Relaxed point defects in PaPt2In (Pnma)

Each is one defect in a periodic cell, named by the atoms that it adds and removes. Nearby atoms may have rearranged, and its site needn't be the most stable one. Unless it was free, the lattice is the bulk crystal's, which may come from another functional.

One interstitial He atom (HeIn16Pa16Pt32), relaxed in r2SCAN with the lattice free:
65
Lattice="-6.0029 5.9462 -6.9066 6.2732 -5.6771 -6.9127 -13.902 -1.5508 -27.3222" pbc="T T T"
In -14.108 0.089 -36.582
Pa -10.647 -3.012 -36.403
Pt -12.305 -1.398 -34.966
Pt -9.113 -4.387 -34.469
Pt -15.219 1.475 -34.426
In -10.22 -2.089 -33.122
Pa -13.033 0.438 -32.952
Pt -8.724 -3.689 -31.381
Pt -14.876 2.116 -31.382
Pt -11.619 -0.742 -30.892
Pt -8.785 -1.044 -30.001
In -14.252 -0.065 -29.724
Pa -10.73 -3.144 -29.469
In -10.623 0.734 -28.562
Pa -7.17 -2.61 -28.48
Pt -12.462 -1.535 -28.122
Pt -8.346 -0.248 -27.218
Pt -5.237 -3.377 -26.543
Pt -11.471 2.381 -26.516
In -10.463 -2.253 -26.184
Pa -13.22 0.23 -26.062
In -6.992 -1.646 -25.141
Pa -9.605 0.76 -24.991
Pt -11.872 -0.956 -24.005
Pt -5.859 -3.829 -23.755
Pt -12.032 1.931 -23.727
Pa -3.947 -1.898 -23.068
Pt -8.965 -1.207 -23.105
In -6.541 0.526 -22.941
Pa -7.357 -2.786 -21.595
In -10.755 0.558 -21.649
Pt -8.273 2.287 -21.508
Pt -5.289 -0.895 -20.879
Pt -8.438 -0.353 -20.313
Pa -6.324 1.543 -19.603
In -3.076 -1.889 -19.527
In -7.129 -1.773 -18.24
Pt -4.725 -0.037 -18.089
Pa -9.672 0.682 -18.083
Pt -1.72 -3.294 -17.385
Pt -7.758 2.633 -17.418
Pt -1.786 -0.37 -17.274
Pa -4.087 -2.048 -16.228
In -6.646 0.393 -16.033
Pa -0.466 -1.537 -15.183
In -3.203 0.959 -15.032
Pt -8.401 2.11 -14.666
Pt -5.273 -1.045 -13.976
Pt -1.21 0.25 -13.116
Pa -6.465 1.272 -12.708
He -6.915 3.443 -12.684
In -3.014 -1.943 -12.582
Pa -2.874 1.897 -11.709
In 0.57 -1.219 -11.479
Pt -4.828 -0.188 -11.143
Pt -1.943 -0.434 -10.23
Pt 1.227 -3.377 -9.804
Pt -4.918 2.462 -9.832
Pa -0.58 -1.668 -8.199
In -3.357 0.864 -8.074
Pt 1.668 -2.72 -6.777
Pt -4.555 3.115 -6.747
Pt -1.284 0.185 -6.175
Pa -3.016 1.747 -4.794
In 0.664 -1.221 -4.536
